Relaxed structures from a DFT study of one Bi atom on free-standing monolayer GaSe with one Se vacancy in the upper face

They can include metastable forms and reference structures, such as a clean host or a free molecule. Learned potentials proposed many of the starting structures, and made any amorphous part.

A slab (BiGa32Se31, net moment 1 μB), relaxed in r2SCAN+rVV10:
64
Lattice="15.0029 0 0 -7.5014 12.9929 0 0 0 19" pbc="T T F"
Se 7.5 0.001 6.838
Se 5.622 3.235 6.818
Se 9.379 3.235 6.819
Se -1.865 3.253 6.819
Se 1.863 3.253 6.818
Se -3.745 6.496 6.805
Se -0.002 6.516 6.822
Se 3.742 6.497 6.803
Se 7.5 6.479 6.805
Se 5.638 9.741 6.847
Se 9.36 9.741 6.849
Se -1.882 9.755 6.829
Se 1.877 9.755 6.829
Se 7.502 12.957 6.843
Se 3.731 0.001 6.855
Se 11.267 -0.001 6.853
Ga 1.844 1.091 7.991
Ga 5.616 1.079 7.99
Ga 9.383 1.078 7.989
Ga 13.157 1.088 7.984
Ga 3.747 4.333 7.961
Ga 7.5 4.32 7.971
Ga 11.253 4.333 7.962
Ga -0.001 4.352 7.977
Ga -1.884 7.588 7.98
Ga 1.88 7.587 7.98
Ga 5.625 7.56 7.967
Ga 9.374 7.561 7.969
Ga -3.765 10.818 7.995
Ga -0.002 10.827 7.991
Ga 3.76 10.816 7.994
Ga 7.499 10.804 8.078
Ga 5.615 1.086 10.423
Ga 9.385 1.085 10.422
Ga 13.202 1.149 10.416
Ga 1.792 1.154 10.424
Ga 7.5 4.313 10.404
Ga 11.242 4.349 10.392
Ga 0 4.381 10.409
Ga 3.759 4.35 10.39
Ga 5.619 7.538 10.394
Ga 9.379 7.54 10.396
Ga -1.888 7.597 10.414
Ga 1.884 7.596 10.414
Ga -3.776 10.815 10.422
Ga -0.003 10.829 10.422
Ga 3.77 10.812 10.421
Ga 7.494 10.845 10.524
Se 3.693 0.006 11.562
Se 7.5 0 11.59
Se 11.308 0.004 11.562
Se 5.615 3.247 11.569
Se 9.386 3.246 11.57
Se -1.883 3.308 11.566
Se 1.884 3.315 11.567
Se -3.747 6.488 11.575
Se -0.002 6.536 11.571
Se 3.744 6.488 11.573
Se 7.5 6.468 11.561
Se 5.593 9.66 11.574
Se 9.402 9.664 11.574
Se -1.883 9.76 11.58
Se 1.877 9.759 11.579
Bi 7.503 12.95 12.197

A slab (BiGa32Se31, net moment 1 μB), relaxed in r2SCAN+rVV10:
64
Lattice="15.0029 0 0 -7.5014 12.9929 0 0 0 19" pbc="T T F"
Se 1.829 3.23 6.835
Se 5.582 3.224 6.824
Se 9.335 3.227 6.812
Se 13.095 3.23 6.83
Se -0.026 6.488 6.827
Se 3.716 6.478 6.826
Se 7.462 6.472 6.811
Se 11.227 6.483 6.798
Se -1.898 9.729 6.827
Se 1.856 9.735 6.83
Se 9.342 9.727 6.832
Se -3.792 12.965 6.836
Se -0.035 12.974 6.827
Se 7.439 12.956 6.847
Se 5.612 9.733 6.863
Se 3.733 12.988 6.864
Ga 1.811 1.048 7.957
Ga 5.587 1.06 7.981
Ga 9.341 1.07 7.986
Ga -0.046 4.326 7.986
Ga 3.71 4.311 7.979
Ga 7.463 4.31 7.974
Ga 11.211 4.321 7.961
Ga 9.346 7.55 7.961
Ga -1.91 7.561 7.98
Ga 1.848 7.57 7.988
Ga 5.596 7.555 7.985
Ga -3.781 10.792 7.987
Ga -0.023 10.811 7.988
Ga 3.728 10.815 8.001
Ga 13.1 1.086 8.052
Ga 7.488 10.802 8.056
Ga 1.832 1.065 10.388
Ga 5.597 1.065 10.413
Ga 9.336 1.078 10.416
Ga -0.052 4.34 10.416
Ga 3.72 4.318 10.412
Ga 7.46 4.308 10.407
Ga 11.197 4.342 10.388
Ga 5.6 7.546 10.415
Ga 9.357 7.527 10.388
Ga -1.909 7.562 10.414
Ga 1.853 7.577 10.42
Ga -3.773 10.78 10.417
Ga -0.015 10.811 10.42
Ga 3.74 10.821 10.426
Ga 13.17 1.127 10.492
Ga 7.555 10.843 10.497
Se 11.215 0 11.57
Se 1.824 3.225 11.564
Se 5.581 3.224 11.574
Se 9.337 3.241 11.567
Se 13.052 3.324 11.576
Se -0.023 6.5 11.576
Se 3.714 6.473 11.586
Se 7.473 6.466 11.567
Se 11.22 6.479 11.571
Se 9.402 9.641 11.576
Se -1.887 9.727 11.576
Se 1.862 9.739 11.584
Se 5.603 9.709 11.57
Se -3.803 12.963 11.564
Se -0.039 12.975 11.587
Bi 7.424 12.948 12.202

A slab (BiGa32Se31, net moment 1 μB), relaxed in r2SCAN+rVV10:
64
Lattice="15.0029 0 0 -7.5014 12.9929 0 0 0 19" pbc="T T F"
Bi 7.518 12.583 5.846
Se -5.588 9.701 8.291
Se 5.582 9.702 8.29
Se 3.734 0.015 8.404
Se 7.5 0.02 8.421
Se 11.266 0.014 8.406
Se 5.615 3.243 8.395
Se 9.384 3.242 8.395
Se -1.856 3.252 8.393
Se 1.852 3.254 8.39
Se -3.733 6.48 8.385
Se -0.003 6.516 8.385
Se 3.728 6.48 8.385
Se 7.499 6.474 8.378
Se -1.88 9.768 8.377
Se 1.874 9.767 8.377
Se 7.501 12.901 8.505
Ga -1.875 7.603 9.544
Ga 1.869 7.603 9.544
Ga 5.612 7.564 9.517
Ga 9.386 7.564 9.518
Ga -3.773 10.817 9.54
Ga 3.767 10.816 9.54
Ga 1.92 1.13 9.624
Ga 5.614 1.088 9.575
Ga 9.385 1.088 9.575
Ga 13.08 1.127 9.626
Ga 3.738 4.325 9.555
Ga 7.499 4.314 9.55
Ga 11.26 4.324 9.556
Ga -0.002 4.365 9.583
Ga 7.498 10.565 9.564
Ga -0.003 10.833 9.554
Ga 13.665 1.046 12.03
Ga 1.344 1.058 12.029
Ga 5.519 1.085 12.009
Ga 9.48 1.084 12.009
Ga 3.714 4.316 11.987
Ga 7.5 4.301 11.982
Ga 11.286 4.314 11.989
Ga -0.002 4.412 12.024
Ga -1.888 7.637 11.976
Ga 1.881 7.637 11.976
Ga 5.637 7.6 11.954
Ga 9.36 7.601 11.955
Ga -3.825 10.857 11.974
Ga -0.004 10.857 11.982
Ga 3.817 10.855 11.975
Ga 7.493 10.977 11.987
Se 3.494 0.043 13.058
Se 7.499 0.03 13.116
Se 11.503 0.04 13.057
Se 5.601 3.251 13.148
Se 9.398 3.25 13.149
Se -3.753 6.513 13.107
Se 3.747 6.513 13.106
Se 7.499 6.485 13.101
Se -0.004 6.59 13.146
Se 5.658 9.75 13.133
Se -1.911 9.81 13.122
Se 1.902 9.809 13.122
Se 9.335 9.754 13.13
Se -1.833 3.263 13.151
Se 1.831 3.268 13.154

A slab (BiGa32Se31, net moment 1 μB), relaxed in r2SCAN+rVV10:
64
Lattice="15.0029 0 0 -7.5014 12.9929 0 0 0 19" pbc="T T F"
Se 7.502 11.587 6.221
Bi -0.003 1.128 6.586
Se 3.685 0.016 7.898
Se 11.313 0.016 7.898
Se -0.002 6.584 7.943
Se -5.502 9.566 7.941
Se 5.5 9.567 7.941
Se -1.855 9.766 7.9
Se 1.852 9.766 7.899
Se 7.5 0.026 7.965
Se 5.614 3.27 7.976
Se 9.385 3.27 7.976
Se -1.915 3.409 8.016
Se 1.912 3.409 8.017
Se -3.739 6.486 7.976
Se 3.736 6.487 7.976
Se 7.5 6.455 7.968
Ga 7.501 10.859 8.542
Ga 1.672 1.109 8.884
Ga 13.325 1.109 8.884
Ga -3.728 10.83 9.049
Ga 3.725 10.829 9.049
Ga 5.572 1.09 9.088
Ga 9.426 1.09 9.089
Ga -0.002 4.471 9.141
Ga -1.886 7.631 9.117
Ga 1.882 7.631 9.117
Ga -0.002 10.834 9.09
Ga 7.499 4.317 9.152
Ga 3.804 4.389 9.194
Ga 11.196 4.388 9.194
Ga 5.617 7.49 9.158
Ga 9.382 7.489 9.159
Ga 7.5 11.269 11.111
Ga 1.563 0.948 11.361
Ga 13.435 0.949 11.361
Ga 5.562 1.106 11.519
Ga 9.435 1.107 11.519
Ga -0.002 10.838 11.525
Ga -3.745 10.856 11.46
Ga 3.742 10.856 11.459
Ga 3.749 4.331 11.61
Ga 7.499 4.337 11.595
Ga 11.25 4.331 11.61
Ga -0.002 4.394 11.552
Ga -1.883 7.623 11.559
Ga 1.879 7.623 11.558
Ga 5.657 7.582 11.567
Ga 9.342 7.582 11.567
Se 5.771 9.916 12.416
Se 9.229 9.916 12.416
Se 3.568 0.038 12.558
Se 7.499 0.025 12.646
Se 11.43 0.038 12.558
Se -1.809 3.131 12.598
Se 1.805 3.131 12.597
Se 5.617 3.235 12.749
Se 9.381 3.235 12.749
Se -3.742 6.535 12.747
Se -0.002 6.545 12.731
Se 3.739 6.535 12.747
Se -1.902 9.798 12.7
Se 1.899 9.798 12.7
Se 7.499 6.505 12.779

A slab (BiGa32Se31, net moment 1 μB), relaxed in r2SCAN+rVV10:
64
Lattice="15.0029 0 0 -7.5014 12.9929 0 0 0 19" pbc="T T F"
Se 7.541 12.271 5.74
Bi -0.008 0.097 8.107
Se -1.91 3.377 8.43
Se 1.904 3.373 8.428
Se 5.588 9.67 8.414
Se 9.411 9.67 8.411
Se 3.797 0.02 8.461
Se 7.499 0.027 8.5
Se 11.2 0.02 8.462
Se 5.626 3.258 8.496
Se 9.371 3.258 8.496
Se -3.756 6.525 8.482
Se 3.75 6.523 8.483
Se 7.499 6.484 8.522
Se -0.002 6.569 8.457
Se -1.877 9.779 8.472
Se 1.873 9.779 8.472
Ga 7.501 10.797 9.453
Ga 2.001 1.227 9.6
Ga 12.993 1.233 9.601
Ga -0.002 4.407 9.609
Ga 3.767 4.378 9.642
Ga 11.228 4.381 9.642
Ga -1.882 7.619 9.632
Ga 1.878 7.619 9.633
Ga -3.784 10.825 9.603
Ga -0.002 10.848 9.643
Ga 3.779 10.826 9.605
Ga 5.633 1.097 9.665
Ga 9.364 1.098 9.666
Ga 7.499 4.32 9.669
Ga 5.617 7.579 9.652
Ga 9.381 7.581 9.652
Ga 7.501 10.417 11.858
Ga 1.387 1.038 12
Ga 13.615 1.037 11.999
Ga -0.001 4.419 12.042
Ga -3.81 10.853 12.033
Ga 3.805 10.853 12.035
Ga 5.531 1.081 12.095
Ga 9.468 1.081 12.096
Ga 3.724 4.306 12.068
Ga 7.499 4.28 12.101
Ga 11.273 4.307 12.068
Ga 5.615 7.53 12.088
Ga 9.383 7.531 12.088
Ga -1.885 7.631 12.066
Ga 1.881 7.632 12.067
Ga -0.002 10.86 12.072
Se 3.485 0.036 13.111
Se 11.515 0.036 13.111
Se 7.499 0.024 13.222
Se -1.815 3.224 13.155
Se 1.81 3.224 13.158
Se -3.726 6.486 13.237
Se 3.721 6.486 13.237
Se 7.5 6.459 13.248
Se -0.002 6.568 13.227
Se 5.648 9.739 13.249
Se -1.913 9.807 13.213
Se 1.909 9.807 13.215
Se 5.59 3.236 13.259
Se 9.408 3.236 13.26
Se 9.353 9.74 13.251

A slab (BiGa32Se31, net moment 1 μB), relaxed in r2SCAN+rVV10:
64
Lattice="15.0029 0 0 -7.5014 12.9929 0 0 0 19" pbc="T T F"
Bi 7.156 11.646 6.197
Se 0.058 1.12 7.036
Se 0.001 6.577 7.93
Se -1.871 9.739 7.899
Se 1.868 9.732 7.902
Se 3.839 12.949 7.851
Se -3.779 12.958 7.853
Se 0.019 12.981 7.944
Se 5.623 3.236 7.969
Se 9.393 3.234 7.956
Se 1.947 3.426 7.976
Se -1.95 3.452 7.958
Se 7.5 6.404 8.006
Se 3.745 6.452 7.982
Se 11.235 6.498 7.975
Se 5.531 9.473 8.035
Se 9.428 9.575 7.983
Ga 7.461 10.864 8.747
Ga 1.777 1.132 8.823
Ga 13.287 1.168 8.801
Ga -3.745 10.799 9.05
Ga 5.594 1.053 9.064
Ga 9.454 1.051 9.054
Ga -0.001 4.441 9.092
Ga -1.891 7.603 9.112
Ga 1.889 7.595 9.12
Ga 0 10.802 9.076
Ga 3.74 10.789 9.054
Ga 7.512 4.248 9.157
Ga 3.805 4.356 9.192
Ga 11.195 4.384 9.171
Ga 5.608 7.38 9.217
Ga 9.37 7.476 9.182
Ga 1.474 0.918 11.299
Ga 13.557 0.922 11.284
Ga 7.49 11.027 11.256
Ga 5.552 1.057 11.496
Ga 9.478 1.057 11.489
Ga 0 4.374 11.505
Ga -3.765 10.82 11.464
Ga 0.001 10.805 11.509
Ga 3.764 10.812 11.467
Ga 3.756 4.286 11.603
Ga 7.51 4.259 11.599
Ga 11.25 4.298 11.582
Ga 5.646 7.486 11.625
Ga 9.347 7.521 11.597
Ga -1.886 7.593 11.552
Ga 1.887 7.587 11.562
Se 3.518 0.017 12.504
Se 11.512 0.014 12.49
Se 1.798 3.094 12.545
Se 13.202 3.1 12.535
Se 5.722 9.806 12.531
Se 9.271 9.83 12.531
Se 0.014 12.986 12.613
Se 5.616 3.172 12.746
Se 9.407 3.172 12.738
Se -0.004 6.514 12.714
Se -1.903 9.775 12.686
Se 1.901 9.772 12.691
Se 7.512 6.421 12.803
Se -3.73 6.487 12.752
Se 3.717 6.47 12.782

A slab (BiGa32Se31, net moment 1 μB), relaxed in r2SCAN+rVV10:
64
Lattice="15.0029 0 0 -7.5014 12.9929 0 0 0 19" pbc="T T F"
Se -1.892 3.291 6.921
Se 1.893 3.296 6.919
Se 5.629 3.219 7.037
Se 9.373 3.217 7.039
Se 11.241 6.493 7.047
Se -3.71 12.926 6.985
Se 3.711 12.924 7.001
Se 0.002 12.954 7.025
Se 0.005 6.481 7.057
Se 3.77 6.504 7.059
Se 7.498 6.5 7.084
Se -5.553 9.717 7.099
Se -1.867 9.72 7.086
Se 1.886 9.723 7.1
Se -0.002 0.101 7.208
Se 5.581 9.738 7.16
Ga 5.63 1.036 8.18
Ga 9.371 1.038 8.188
Ga 2.058 1.206 8.192
Ga 12.945 1.206 8.205
Ga -0.001 4.279 8.156
Ga 3.742 4.314 8.17
Ga 7.501 4.302 8.196
Ga 11.262 4.311 8.169
Ga -1.874 7.546 8.219
Ga 1.877 7.548 8.229
Ga 9.394 7.549 8.244
Ga 0.004 10.81 8.225
Ga 5.617 7.545 8.27
Ga -3.712 10.82 8.26
Ga 3.714 10.831 8.296
Bi 7.525 10.927 8.775
Ga 2.018 1.046 10.601
Ga 5.643 1.021 10.617
Ga 9.354 1.022 10.625
Ga 12.971 1.061 10.617
Ga -0.004 4.229 10.603
Ga 3.722 4.267 10.604
Ga 7.498 4.269 10.623
Ga 11.273 4.273 10.604
Ga -1.876 7.52 10.645
Ga 1.871 7.521 10.654
Ga 5.618 7.477 10.704
Ga 9.377 7.48 10.68
Ga -3.743 10.814 10.715
Ga -0.003 10.793 10.653
Ga 3.734 10.815 10.748
Ga 7.49 12.968 11.165
Se 1.882 3.202 11.79
Se 5.614 3.196 11.755
Se 9.382 3.199 11.757
Se 13.11 3.218 11.798
Se -0.004 6.407 11.767
Se 3.726 6.398 11.806
Se 7.504 6.409 11.835
Se 11.266 6.409 11.796
Se -1.856 9.684 11.809
Se 1.839 9.683 11.824
Se -0.005 12.954 11.806
Se -3.676 12.965 11.857
Se 3.666 12.973 11.876
Se -5.461 9.542 12.003
Se 5.436 9.529 12.043
Ga 7.484 10.821 12.081

A slab (BiGa32Se31, net moment 1 μB), relaxed in r2SCAN+rVV10:
64
Lattice="15.0029 0 0 -7.5014 12.9929 0 0 0 19" pbc="T T F"
Se -5.531 9.634 6.236
Se -7.398 12.888 6.246
Se 5.555 9.675 6.297
Se -3.655 12.963 6.325
Se 5.641 3.239 6.443
Se 1.837 3.291 6.44
Se 3.729 6.462 6.405
Se 7.511 6.456 6.417
Se -1.839 9.708 6.426
Se 1.873 9.73 6.434
Se 9.429 3.235 6.511
Se -0.012 6.44 6.516
Se 11.292 6.396 6.52
Se 0.07 12.989 6.459
Se 13.153 3.147 6.635
Se 3.827 12.983 6.579
Ga 1.94 1.047 7.397
Ga 7.548 10.652 7.357
Ga 5.614 7.553 7.533
Ga -3.755 10.792 7.492
Ga 13.339 0.915 7.625
Ga 5.661 1.064 7.574
Ga 3.75 4.319 7.588
Ga 7.52 4.314 7.614
Ga -1.871 7.567 7.642
Ga 1.883 7.565 7.599
Ga 9.391 7.561 7.551
Ga 0.012 10.814 7.604
Ga 3.769 10.764 7.608
Ga 9.409 1.084 7.679
Ga -0.007 4.304 7.747
Ga 11.274 4.271 7.769
Ga 1.921 1.225 9.843
Ga 7.366 10.775 9.762
Ga -3.824 10.856 9.929
Ga 5.604 1.092 10.009
Ga 7.508 4.333 10.044
Ga 3.746 4.357 10.02
Ga 1.865 7.61 10.026
Ga 5.595 7.553 9.969
Ga 9.322 7.672 9.981
Ga -0.026 10.844 10.034
Ga 3.736 10.797 10.046
Ga 9.38 1.105 10.102
Ga -1.907 7.62 10.067
Bi 14.256 0.403 10.155
Ga -0.063 4.361 10.195
Ga 11.252 4.362 10.208
Se 3.643 0.026 11.096
Se 7.482 6.523 11.144
Se 5.632 9.699 11.128
Se 9.253 9.882 11.078
Se 7.454 0.009 11.203
Se 1.895 3.246 11.203
Se 5.608 3.253 11.173
Se 3.737 6.506 11.177
Se 0.009 6.592 11.222
Se 11.159 6.626 11.197
Se -1.954 9.815 11.157
Se 1.846 9.757 11.201
Se 3.735 12.963 11.189
Se 9.338 3.256 11.282
Se -1.913 3.65 11.609
Ga 13.177 1.253 12.764

A slab (BiGa32Se31, net moment 1 μB), relaxed in r2SCAN+rVV10:
64
Lattice="15.0029 0 0 -7.5014 12.9929 0 0 0 19" pbc="T T F"
Se -5.54 9.643 6.82
Se -7.373 12.9 6.761
Se 5.535 9.716 6.933
Se -3.648 12.976 6.865
Se 1.837 3.33 6.979
Se 5.64 3.264 7.019
Se 3.736 6.493 6.973
Se 7.497 6.47 7.014
Se -1.849 9.73 7.001
Se 1.867 9.766 7.038
Se 7.57 0.026 7.079
Se 11.284 0.013 7.093
Se 13.136 3.191 7.137
Se 11.274 6.415 7.088
Se -0.028 6.479 7.059
Se 9.426 3.228 7.211
Ga 1.955 1.083 7.937
Ga 7.553 10.703 7.912
Ga 5.638 1.087 8.148
Ga 5.605 7.574 8.133
Ga 9.383 7.568 8.137
Ga -3.762 10.821 8.058
Ga 13.346 0.917 8.151
Ga 3.743 4.345 8.151
Ga 7.492 4.335 8.233
Ga -1.89 7.584 8.204
Ga 1.873 7.579 8.152
Ga -0.009 10.838 8.195
Ga 3.742 10.843 8.213
Ga 9.43 1.054 8.344
Ga -0.031 4.329 8.261
Ga 11.307 4.299 8.368
Ga 7.437 10.731 10.342
Ga 1.908 1.202 10.383
Ga 14.687 0.155 10.541
Ga -3.834 10.871 10.497
Ga 5.525 1.111 10.578
Ga 3.723 4.369 10.585
Ga -1.927 7.642 10.634
Ga 1.848 7.609 10.571
Ga 5.583 7.587 10.568
Ga 9.305 7.672 10.568
Ga -0.068 10.853 10.624
Ga -0.059 4.43 10.711
Ga 7.47 4.352 10.66
Ga 3.667 10.834 10.66
Ga 9.244 1.033 10.785
Ga 11.235 4.497 10.81
Bi 12.505 1.497 10.878
Se 3.596 0.038 11.665
Se 1.845 3.244 11.728
Se -1.982 9.821 11.738
Se 5.628 9.776 11.696
Se 9.266 9.864 11.671
Se 7.292 0 11.827
Se 5.563 3.264 11.767
Se 3.714 6.525 11.751
Se -0.001 6.619 11.782
Se 7.46 6.551 11.753
Se -3.86 6.708 11.833
Se 1.798 9.718 11.765
Se 9.331 3.278 11.857
Se -1.877 3.842 12.239
Se 3.306 12.728 12.169

A slab (BiGa32Se31, net moment 1 μB), relaxed in r2SCAN+rVV10:
64
Lattice="15.0029 0 0 -7.5014 12.9929 0 0 0 19" pbc="T T F"
Se -1.636 3.311 5.864
Se -7.44 12.901 8.033
Se 1.948 3.245 8.289
Se 5.617 3.248 8.343
Se 9.277 3.257 8.32
Se -3.81 6.605 8.308
Se 0.03 6.573 8.289
Se -5.622 9.747 8.325
Se 1.865 9.736 8.323
Se -1.865 9.751 8.337
Se 3.704 12.909 8.295
Se -3.738 12.982 8.342
Se 7.504 0.005 8.379
Bi 13.094 3.241 8.375
Se 3.747 6.494 8.396
Se 7.486 6.499 8.377
Se 5.616 9.739 8.358
Ga 13.23 0.784 9.365
Ga 1.796 1.032 9.386
Ga 7.52 10.886 9.419
Ga 5.615 1.091 9.512
Ga 9.402 1.091 9.498
Ga 3.766 4.309 9.526
Ga 7.452 4.332 9.534
Ga 0.219 4.468 9.485
Ga 11.028 4.491 9.481
Ga -1.876 7.584 9.487
Ga 1.871 7.611 9.521
Ga 5.624 7.591 9.533
Ga 9.341 7.63 9.525
Ga -3.745 10.815 9.494
Ga 0.008 10.818 9.509
Ga 3.718 10.793 9.507
Ga 13.373 0.836 11.818
Ga 1.587 0.893 11.846
Ga 5.578 1.09 11.94
Ga 9.428 1.095 11.933
Ga 0.047 4.346 11.901
Ga 11.19 4.345 11.899
Ga -1.876 7.574 11.926
Ga -3.758 10.819 11.921
Ga 0.011 10.816 11.941
Ga 3.748 10.827 11.936
Ga 7.529 11.16 11.87
Ga 3.722 4.276 11.958
Ga 7.478 4.331 11.969
Ga 1.862 7.587 11.956
Ga 5.644 7.625 11.96
Ga 9.339 7.634 11.956
Se 13.16 3.124 12.85
Se 3.618 0.005 13.016
Se 1.805 3.096 13.036
Se 5.711 9.872 13.035
Se 7.505 0.006 13.065
Se 11.365 0.009 13.053
Se 5.604 3.235 13.136
Se 9.37 3.244 13.118
Se -3.762 6.516 13.089
Se -0.013 6.483 13.108
Se 3.741 6.49 13.09
Se 7.494 6.51 13.125
Se -1.88 9.743 13.087
Se 1.884 9.749 13.125
Se 9.309 9.855 13.061

A slab (BiGa32Se31, net moment 1 μB), relaxed in r2SCAN+rVV10:
64
Lattice="15.0029 0 0 -7.5014 12.9929 0 0 0 19" pbc="T T F"
Se 11.833 3.854 6.265
Bi -0.889 2.797 6.713
Se -7.371 12.854 7.682
Se 11.291 0.036 7.834
Se 0.014 6.471 7.83
Se -1.833 9.742 7.835
Se 5.589 3.248 7.906
Se 9.096 3.232 7.9
Se 3.769 6.477 7.947
Se 7.463 6.516 7.901
Se -3.841 6.7 7.891
Se 1.898 9.74 7.87
Se 5.644 9.749 7.902
Se -5.616 9.759 7.874
Se -3.677 12.945 7.89
Se 0.005 12.967 7.875
Se 2.047 3.204 7.952
Ga 11.18 4.341 8.55
Ga 13.311 1.083 8.835
Ga 0.036 4.259 8.94
Ga 1.906 0.969 8.995
Ga 9.378 1.069 9
Ga -1.847 7.593 8.994
Ga 1.87 7.569 9.037
Ga -3.704 10.776 9.038
Ga 0.017 10.81 9.032
Ga 7.538 10.824 9.036
Ga 3.768 10.859 9.017
Ga 5.657 1.082 9.063
Ga 7.369 4.382 9.115
Ga 5.628 7.604 9.09
Ga 9.29 7.65 9.084
Ga 3.829 4.34 9.157
Ga 11.364 4.224 11.069
Ga 13.383 0.956 11.307
Ga 1.64 0.847 11.429
Ga 9.424 1.056 11.413
Ga 0.024 4.281 11.378
Ga -1.826 7.575 11.41
Ga 3.786 10.836 11.444
Ga 5.618 1.081 11.499
Ga 7.455 4.372 11.524
Ga 1.889 7.565 11.469
Ga 5.668 7.628 11.528
Ga 9.315 7.631 11.493
Ga -3.717 10.793 11.473
Ga 0.022 10.808 11.469
Ga 7.559 11.133 11.461
Ga 3.769 4.281 11.573
Se 13.153 3.145 12.434
Se 9.48 3.286 12.404
Se 11.273 6.382 12.368
Se 11.406 0.035 12.519
Se 1.811 3.087 12.551
Se 0.013 6.431 12.577
Se -1.847 9.706 12.637
Se 1.915 9.742 12.619
Se -5.648 9.837 12.634
Se 5.718 9.877 12.603
Se -3.825 12.968 12.591
Se 0.04 12.984 12.619
Se 5.646 3.211 12.735
Se 3.758 6.506 12.664
Se 7.506 6.521 12.726

A slab (BiGa32Se31, net moment 1 μB), relaxed in r2SCAN+rVV10:
64
Lattice="15.0029 0 0 -7.5014 12.9929 0 0 0 19" pbc="T T F"
Se -5.934 12.025 5.784
Bi 14.819 0.073 7.266
Se 3.778 0.023 8.375
Se 7.462 0.018 8.449
Se 1.873 3.322 8.399
Se 5.62 3.272 8.441
Se 9.348 3.264 8.45
Se -0.048 6.507 8.405
Se 3.722 6.517 8.425
Se 7.48 6.507 8.438
Se -1.904 9.744 8.393
Se 1.812 9.748 8.403
Se 5.546 9.731 8.398
Se 9.349 9.723 8.411
Se 11.216 0.015 8.455
Se 13.1 3.21 8.474
Se 11.212 6.5 8.466
Ga 1.654 0.984 9.212
Ga 7.448 11.025 9.325
Ga -3.778 10.848 9.517
Ga 5.577 1.113 9.607
Ga 9.316 1.106 9.612
Ga 11.21 4.344 9.624
Ga -0.008 4.355 9.574
Ga 3.744 4.355 9.583
Ga 7.478 4.358 9.614
Ga -1.904 7.598 9.587
Ga 1.83 7.586 9.57
Ga 5.603 7.59 9.581
Ga 9.327 7.609 9.622
Ga -0.051 10.828 9.58
Ga 3.684 10.805 9.576
Ga 12.908 1.162 9.802
Ga 1.937 1.153 11.691
Ga 7.358 11.153 11.826
Ga -3.801 10.858 11.942
Ga 5.623 1.124 12.031
Ga 9.403 1.09 12.042
Ga -0.027 4.322 11.995
Ga 3.763 4.354 12.012
Ga -1.91 7.592 12.021
Ga 1.822 7.579 12.007
Ga 5.62 7.612 12.008
Ga 9.316 7.637 12.044
Ga -0.056 10.827 12.016
Ga 3.676 10.817 12.003
Ga 13.584 0.674 12.142
Ga 11.277 4.272 12.058
Ga 7.505 4.36 12.052
Se 9.218 9.94 13.038
Se 3.631 0.045 13.079
Se 13.203 3.063 13.09
Se 1.851 3.174 13.08
Se 5.641 9.836 13.073
Se 3.826 12.978 13.117
Se 7.49 0.001 13.182
Se 9.376 3.247 13.215
Se 5.619 3.278 13.208
Se -0.041 6.479 13.177
Se 3.721 6.527 13.166
Se 7.469 6.531 13.216
Se 11.225 6.502 13.176
Se 1.814 9.737 13.18
Se -1.957 9.77 13.164

A slab (BiGa32Se31, net moment 1 μB), relaxed in r2SCAN+rVV10:
64
Lattice="15.0029 0 0 -7.5014 12.9929 0 0 0 19" pbc="T T F"
Bi 7.494 10.462 5.477
Se -0.003 0.031 8.515
Se 3.752 0.023 8.744
Se 11.246 0.022 8.743
Se -1.875 3.283 8.744
Se 1.87 3.284 8.744
Se -0.003 6.534 8.742
Se -5.617 9.773 8.745
Se -1.87 9.77 8.742
Se 1.865 9.77 8.742
Se 5.611 9.773 8.745
Se 7.499 0.031 8.78
Se 5.626 3.28 8.763
Se 9.372 3.28 8.763
Se -3.755 6.525 8.779
Se 3.75 6.525 8.779
Se 7.499 6.527 8.758
Ga 1.805 1.073 9.816
Ga 13.191 1.073 9.819
Ga 7.499 10.934 9.816
Ga 5.61 1.114 9.919
Ga 9.388 1.114 9.919
Ga 3.743 4.349 9.919
Ga 11.255 4.349 9.919
Ga -0.003 4.373 9.9
Ga 7.499 4.364 9.925
Ga -1.869 7.614 9.917
Ga 1.864 7.614 9.916
Ga 5.631 7.616 9.921
Ga 9.367 7.616 9.921
Ga -0.003 10.847 9.917
Ga -3.737 10.851 9.906
Ga 3.731 10.851 9.906
Ga 1.615 0.959 12.268
Ga 13.389 0.954 12.27
Ga 5.578 1.116 12.35
Ga 9.421 1.115 12.349
Ga 3.728 4.32 12.35
Ga 11.272 4.319 12.35
Ga -0.003 4.354 12.328
Ga 1.866 7.613 12.35
Ga -3.755 10.861 12.333
Ga 3.749 10.861 12.333
Ga 7.497 11.178 12.267
Ga 7.499 4.364 12.36
Ga -1.871 7.613 12.35
Ga 5.65 7.648 12.351
Ga 9.347 7.649 12.351
Ga -0.003 10.848 12.351
Se 3.618 0.042 13.446
Se 11.381 0.041 13.446
Se -1.819 3.155 13.441
Se 1.816 3.157 13.442
Se -5.707 9.888 13.437
Se 5.7 9.887 13.438
Se 7.499 0.032 13.487
Se 5.615 3.274 13.518
Se 9.384 3.273 13.517
Se -3.755 6.525 13.487
Se -0.003 6.511 13.51
Se 3.75 6.526 13.487
Se 7.499 6.538 13.523
Se -1.889 9.779 13.514
Se 1.882 9.779 13.514
